Relaxed surfaces of Pb5TeBi6Zr28C20In8Ti8Sn (Cm)

Miller indices refer to the conventional cell with roughly a = 11.6 Å, b = 6.7 Å, c = 37.9 Å, beta = 90.0°. A slab's termination, or an adsorbate's site, needn't be the most stable one. Unless it was free, the lattice is the bulk crystal's, which may come from another functional.

A (001) slab (6 Bi, 20 C, 8 In, 5 Pb, 1 Sn, 1 Te, 8 Ti and 28 Zr atoms), relaxed in RPBE with the first 37 atoms held:
77
Lattice="6.7438 0 0 -3.3719 5.8404 0 0 0 50.0244" pbc="T T F"
Pb 0 0.487 6.396
Bi 3.372 2.067 8.684
Bi -1.647 4.954 8.702
Bi 1.647 4.954 8.702
Sn 0 2.117 8.845
Zr 0 0.123 11.3
Zr 3.372 0.142 11.289
Zr -1.688 3.046 11.293
Zr 1.688 3.046 11.293
C 1.686 1.103 12.466
C 5.057 1.103 12.466
C 0 4.025 12.461
C 3.372 4.024 12.469
Zr 0 2.078 13.88
Zr 3.372 2.078 13.879
Zr -1.684 4.996 13.88
Zr 1.684 4.996 13.88
C 0 0.131 15.287
C 3.372 0.131 15.288
C -1.686 3.05 15.29
C 1.686 3.05 15.29
Zr 1.686 1.103 16.459
Zr 5.058 1.103 16.459
Zr 0 4.024 16.46
Zr 3.372 4.025 16.458
Pb 0 2.082 19.022
Pb 3.372 2.08 19.023
Pb -1.686 5 19.023
Pb 1.686 5 19.023
Zr 1.686 1.106 21.602
Zr 5.058 1.106 21.602
Zr 0 4.026 21.602
Zr 3.372 4.026 21.602
C 0 0.133 22.841
C 3.372 0.133 22.842
C -1.686 3.053 22.842
C 1.686 3.053 22.842
Zr 0 2.079 24.082
Zr 3.372 2.08 24.082
Zr -1.686 5 24.082
Zr 1.686 5 24.082
In 1.686 1.104 26.658
In 5.058 1.104 26.658
In 0 4.025 26.658
In 3.372 4.024 26.658
Ti 0 2.078 29.071
Ti 3.372 2.079 29.071
Ti -1.686 4.998 29.071
Ti 1.686 4.998 29.071
C 0 0.132 30.135
C 3.372 0.132 30.134
C -1.686 3.052 30.135
C 1.686 3.052 30.135
Ti 1.686 1.105 31.194
Ti 5.058 1.105 31.194
Ti 0 4.025 31.194
Ti 3.372 4.025 31.194
In 0 2.081 33.615
In 3.372 2.078 33.616
In -1.685 5 33.613
In 1.685 5 33.613
Zr 1.687 1.106 36.183
Zr 5.057 1.106 36.183
Zr 0 4.027 36.184
Zr 3.372 4.025 36.182
C 0 0.13 37.436
C 3.372 0.132 37.434
C -1.688 3.053 37.436
C 1.688 3.053 37.436
Zr 0 2.079 38.675
Zr 3.372 2.073 38.678
Zr -1.681 5.002 38.678
Zr 1.681 5.002 38.678
Te 3.372 4.028 41.082
Bi 1.677 1.112 41.29
Bi 5.066 1.112 41.29
Bi 0 4.012 41.288

A (001) slab with H added as an adsorbate (6 Bi, 20 C, 1 H, 8 In, 5 Pb, 1 Sn, 1 Te, 8 Ti and 28 Zr atoms), relaxed in RPBE with the first 40 atoms held:
78
Lattice="6.7438 0 0 -3.3719 5.8404 0 0 0 50.0244" pbc="T T F"
Bi 1.677 1.111 6.249
Bi 5.067 1.111 6.249
Bi 0 4.019 6.247
Te 3.372 4.025 6.454
Zr 0 2.081 8.856
Zr 3.372 2.074 8.856
Zr -1.68 5.003 8.855
Zr 1.68 5.003 8.855
C 0 0.132 10.092
C 3.372 0.134 10.102
C -1.687 3.054 10.096
C 1.687 3.054 10.096
Zr 1.685 1.106 11.348
Zr 5.059 1.106 11.348
Zr 0 4.026 11.348
Zr 3.372 4.028 11.347
In 0 2.079 13.916
In 3.372 2.079 13.915
In -1.685 5.001 13.915
In 1.685 5.001 13.915
Ti 1.686 1.107 16.334
Ti 5.057 1.107 16.334
Ti 0 4.027 16.334
Ti 3.372 4.027 16.334
C 0 0.133 17.392
C 3.372 0.133 17.393
C -1.686 3.054 17.392
C 1.686 3.054 17.392
Ti 0 2.08 18.456
Ti 3.372 2.08 18.456
Ti -1.686 5.001 18.456
Ti 1.686 5.001 18.456
In 1.686 1.107 20.864
In 5.058 1.107 20.864
In 0 4.028 20.864
In 3.372 4.027 20.864
Zr 0 2.08 23.44
Zr 3.372 2.08 23.44
Zr -1.686 5 23.44
Zr 1.686 5 23.44
C 0 0.133 24.684
C 3.372 0.133 24.684
C -1.686 3.053 24.684
C 1.686 3.053 24.684
Zr 1.686 1.106 25.924
Zr 5.058 1.107 25.924
Zr 0 4.027 25.924
Zr 3.372 4.027 25.924
Pb 0.001 2.08 28.507
Pb 3.367 2.081 28.507
Pb -1.683 4.996 28.507
Pb 1.688 5.005 28.507
Zr 1.685 1.107 31.077
Zr 5.058 1.108 31.078
Zr -0.001 4.028 31.077
Zr 3.372 4.028 31.077
C 0 0.135 32.243
C 3.372 0.134 32.243
C -1.687 3.053 32.242
C 1.685 3.055 32.242
Zr 3.371 2.082 33.649
Zr -1.685 5 33.649
Zr -0.001 2.081 33.651
Zr 1.686 5.003 33.651
C 1.687 1.113 35.065
C 5.06 1.102 35.065
C -0.002 4.03 35.068
C 3.369 4.028 35.066
Zr 0.009 0.129 36.232
Zr 3.37 0.14 36.235
Zr -1.691 3.05 36.232
Zr 1.685 3.053 36.231
Sn -0.002 2.107 38.738
Bi 3.265 2.097 38.842
Bi -1.645 4.907 38.828
Bi 1.709 5.098 38.861
Pb -0.429 0.927 41.508
H 4.819 2.039 41.845

A (001) slab with H added as an adsorbate (6 Bi, 20 C, 1 H, 8 In, 5 Pb, 1 Sn, 1 Te, 8 Ti and 28 Zr atoms), relaxed in RPBE with the first 37 atoms held:
78
Lattice="6.7438 0 0 -3.3719 5.8404 0 0 0 50.0244" pbc="T T F"
Pb 0 0.487 6.396
Bi 3.372 2.067 8.684
Bi -1.647 4.954 8.702
Bi 1.647 4.954 8.702
Sn 0 2.117 8.845
Zr 0 0.123 11.3
Zr 3.372 0.142 11.289
Zr -1.688 3.046 11.293
Zr 1.688 3.046 11.293
C 1.686 1.103 12.466
C 5.057 1.103 12.466
C 0 4.025 12.461
C 3.372 4.024 12.469
Zr 0 2.078 13.88
Zr 3.372 2.078 13.879
Zr -1.684 4.996 13.88
Zr 1.684 4.996 13.88
C 0 0.131 15.287
C 3.372 0.131 15.288
C -1.686 3.05 15.29
C 1.686 3.05 15.29
Zr 1.686 1.103 16.459
Zr 5.058 1.103 16.459
Zr 0 4.024 16.46
Zr 3.372 4.025 16.458
Pb 0 2.082 19.022
Pb 3.372 2.08 19.023
Pb -1.686 5 19.023
Pb 1.686 5 19.023
Zr 1.686 1.106 21.602
Zr 5.058 1.106 21.602
Zr 0 4.026 21.602
Zr 3.372 4.026 21.602
C 0 0.133 22.841
C 3.372 0.133 22.842
C -1.686 3.053 22.842
C 1.686 3.053 22.842
Zr 0 2.08 24.086
Zr 3.372 2.08 24.086
Zr -1.686 5 24.086
Zr 1.686 5 24.086
In 1.684 1.107 26.658
In 5.059 1.107 26.658
In 0 4.027 26.658
In 3.372 4.027 26.659
Ti 0 2.081 29.066
Ti 3.372 2.08 29.064
Ti -1.686 5.001 29.064
Ti 1.686 5.001 29.064
C 0 0.134 30.128
C 3.372 0.134 30.129
C -1.686 3.054 30.128
C 1.686 3.054 30.128
Ti 1.687 1.107 31.187
Ti 5.057 1.107 31.187
Ti 0 4.029 31.187
Ti 3.372 4.028 31.187
In 0 2.082 33.592
In 3.372 2.092 33.612
In -1.694 4.997 33.611
In 1.694 4.997 33.611
Zr 1.673 1.117 36.18
Zr 5.071 1.117 36.18
Zr 0 4.015 36.18
Zr 3.372 4.03 36.197
C 3.372 0.136 37.264
C 0 0.125 37.469
C -1.696 3.062 37.469
C 1.696 3.062 37.469
Zr 3.372 2.039 38.707
Zr 0 2.084 38.724
Zr -1.648 5.025 38.707
Zr 1.648 5.025 38.707
H 3.372 0.136 39.533
Te 3.372 4.031 41.031
Bi 1.624 1.146 41.406
Bi 5.12 1.146 41.406
Bi 0 3.953 41.405

A (001) slab with OH added as an adsorbate (6 Bi, 20 C, 1 H, 8 In, 1 O, 5 Pb, 1 Sn, 1 Te, 8 Ti and 28 Zr atoms), relaxed in RPBE with the first 40 atoms held:
79
Lattice="6.7438 0 0 -3.3719 5.8404 0 0 0 50.0244" pbc="T T F"
Bi 1.677 1.111 6.249
Bi 5.067 1.111 6.249
Bi 0 4.019 6.247
Te 3.372 4.025 6.454
Zr 0 2.081 8.856
Zr 3.372 2.074 8.856
Zr -1.68 5.003 8.855
Zr 1.68 5.003 8.855
C 0 0.132 10.092
C 3.372 0.134 10.102
C -1.687 3.054 10.096
C 1.687 3.054 10.096
Zr 1.685 1.106 11.348
Zr 5.059 1.106 11.348
Zr 0 4.026 11.348
Zr 3.372 4.028 11.347
In 0 2.079 13.916
In 3.372 2.079 13.915
In -1.685 5.001 13.915
In 1.685 5.001 13.915
Ti 1.686 1.107 16.334
Ti 5.057 1.107 16.334
Ti 0 4.027 16.334
Ti 3.372 4.027 16.334
C 0 0.133 17.392
C 3.372 0.133 17.393
C -1.686 3.054 17.392
C 1.686 3.054 17.392
Ti 0 2.08 18.456
Ti 3.372 2.08 18.456
Ti -1.686 5.001 18.456
Ti 1.686 5.001 18.456
In 1.686 1.107 20.864
In 5.058 1.107 20.864
In 0 4.028 20.864
In 3.372 4.027 20.864
Zr 0 2.08 23.44
Zr 3.372 2.08 23.44
Zr -1.686 5 23.44
Zr 1.686 5 23.44
C 0 0.133 24.684
C 3.372 0.133 24.684
C -1.686 3.053 24.684
C 1.686 3.053 24.684
Zr 1.685 1.106 25.924
Zr 5.057 1.107 25.924
Zr 0 4.026 25.924
Zr 3.372 4.026 25.924
Pb -0.001 2.078 28.507
Pb 3.365 2.079 28.507
Pb -1.685 4.994 28.507
Pb 1.687 5.003 28.507
Zr 1.683 1.103 31.077
Zr 5.054 1.103 31.077
Zr -0.004 4.024 31.076
Zr 3.369 4.024 31.077
C -0.003 0.13 32.243
C 3.369 0.13 32.243
C -1.69 3.048 32.243
C 1.682 3.051 32.242
Zr -1.688 4.995 33.649
Zr -0.004 2.077 33.65
Zr 3.367 2.077 33.65
Zr 1.682 4.998 33.651
C 1.684 1.107 35.065
C 5.056 1.098 35.063
C -0.006 4.024 35.067
C 3.367 4.022 35.067
Zr 0.003 0.125 36.23
Zr 3.367 0.133 36.235
Zr -1.693 3.046 36.232
Zr 1.681 3.049 36.234
Sn -0.009 2.088 38.746
Bi 3.267 2.083 38.832
Bi -1.643 4.911 38.826
Bi 1.715 5.079 38.841
Pb -0.353 0.932 41.612
H 4.598 2.907 41.775
O 4.881 2.238 42.421

A (001) slab (6 Bi, 20 C, 8 In, 5 Pb, 1 Sn, 1 Te, 8 Ti and 28 Zr atoms), relaxed in RPBE with the first 40 atoms held:
77
Lattice="6.7438 0 0 -3.3719 5.8404 0 0 0 50.0244" pbc="T T F"
Bi 1.677 1.111 6.249
Bi 5.067 1.111 6.249
Bi 0 4.019 6.247
Te 3.372 4.025 6.454
Zr 0 2.081 8.856
Zr 3.372 2.074 8.856
Zr -1.68 5.003 8.855
Zr 1.68 5.003 8.855
C 0 0.132 10.092
C 3.372 0.134 10.102
C -1.687 3.054 10.096
C 1.687 3.054 10.096
Zr 1.685 1.106 11.348
Zr 5.059 1.106 11.348
Zr 0 4.026 11.348
Zr 3.372 4.028 11.347
In 0 2.079 13.916
In 3.372 2.079 13.915
In -1.685 5.001 13.915
In 1.685 5.001 13.915
Ti 1.686 1.107 16.334
Ti 5.057 1.107 16.334
Ti 0 4.027 16.334
Ti 3.372 4.027 16.334
C 0 0.133 17.392
C 3.372 0.133 17.393
C -1.686 3.054 17.392
C 1.686 3.054 17.392
Ti 0 2.08 18.456
Ti 3.372 2.08 18.456
Ti -1.686 5.001 18.456
Ti 1.686 5.001 18.456
In 1.686 1.107 20.864
In 5.058 1.107 20.864
In 0 4.028 20.864
In 3.372 4.027 20.864
Zr 0 2.08 23.44
Zr 3.372 2.08 23.44
Zr -1.686 5 23.44
Zr 1.686 5 23.44
C 0 0.133 24.685
C 3.372 0.133 24.684
C -1.686 3.053 24.685
C 1.686 3.053 24.684
Zr 1.686 1.107 25.924
Zr 5.057 1.106 25.924
Zr 0 4.026 25.924
Zr 3.372 4.027 25.925
Pb 0.001 2.08 28.507
Pb 3.373 2.081 28.507
Pb -1.685 5 28.508
Pb 1.685 5 28.508
Zr 1.686 1.106 31.079
Zr 5.06 1.106 31.079
Zr 0.001 4.027 31.076
Zr 3.373 4.028 31.079
C 0.001 0.134 32.245
C 3.373 0.134 32.244
C -1.685 3.052 32.242
C 1.687 3.052 32.242
Zr 0.001 2.083 33.653
Zr 3.373 2.081 33.652
Zr -1.681 4.999 33.652
Zr 1.683 4.999 33.652
C 1.689 1.106 35.068
C 5.056 1.107 35.067
C 0.002 4.027 35.063
C 3.373 4.026 35.061
Zr 0 0.119 36.222
Zr 3.373 0.145 36.242
Zr -1.687 3.051 36.232
Zr 1.689 3.051 36.233
Sn 0.003 2.09 38.685
Bi -1.642 4.968 38.843
Bi 3.383 2.108 38.853
Bi 1.627 4.955 38.85
Pb -0.003 0.515 41.165
